Triclinic Ag5AuIn4Sb4 from first principles

Ag5AuIn4Sb4 was modelled from Au3In2Sb2 (C2/m; itself a constructed crystal) by replacing 83.3% of the Au by Ag in an ordered pattern.

How was it computed?
r2SCAN: meta-GGA DFT (VASP), gave the structure
PBEsol: plane-wave DFT (VASP), relaxed for itself
SevenNet-l3i5: machine-learned potential, relaxed for itself

Computing times, on virtual CPUs of a shared Intel Xeon server
Method | k-points | One run
r2SCAN (VASP) | 5×5×4 | 4.2 min on 16 CPUs
PBEsol (VASP) | 5×5×4 | 2.9 min on 6 CPUs
SevenNet-l3i5 | n/a | 1.2 s on 1 CPU
One run is the wall time to compute the 14-atom cell from scratch, at fixed geometry with those k-points, plus any analysis of its bands, orbitals and charges, which differs between methods.

The density of states is a broadened average over interpolated bands, and can be 20% or more from the value at the Fermi level itself. The k-mesh alone changes the proportions of a cell here by 9.7%, so axial ratios and single lattice constants are uncertain by about that much.

Where are the atoms?
Triclinic, P-1 (No. 2), with a = 6.816 Å, b = 6.881 Å, c = 7.967 Å, α = 103.4°, β = 103.5°, γ = 102.6°
In 2i (0.205, 0.473, 0.175), 2i (0.304, 0.028, 0.328)
Sb 2i (0.331, 0.136, 0.867), 2i (0.176, 0.371, 0.635)
Ag 1a (0, 0, 0), 2i (0.756, 0.282, 0.068), 2i (0.752, 0.214, 0.429)
Au 1h (1/2, 1/2, 1/2)

What does the calculation predict?
Property | r2SCAN | PBEsol | SevenNet-l3i5
Formation energy (eV/atom) | −0.012 | −0.010 | −0.028
Volume per atom (Å³) | 24.17 | 23.30 | 24.88
Bulk modulus (GPa) | n/a | n/a | 49
Density of states within 0.4 eV of E_F (states/eV per atom) | 0.32 | 0.34 | n/a

It has no band gap in r2SCAN.

What is known of its stability?
At 0 K, SevenNet-l3i5 finds no imaginary vibration in a supercell of 28 atoms.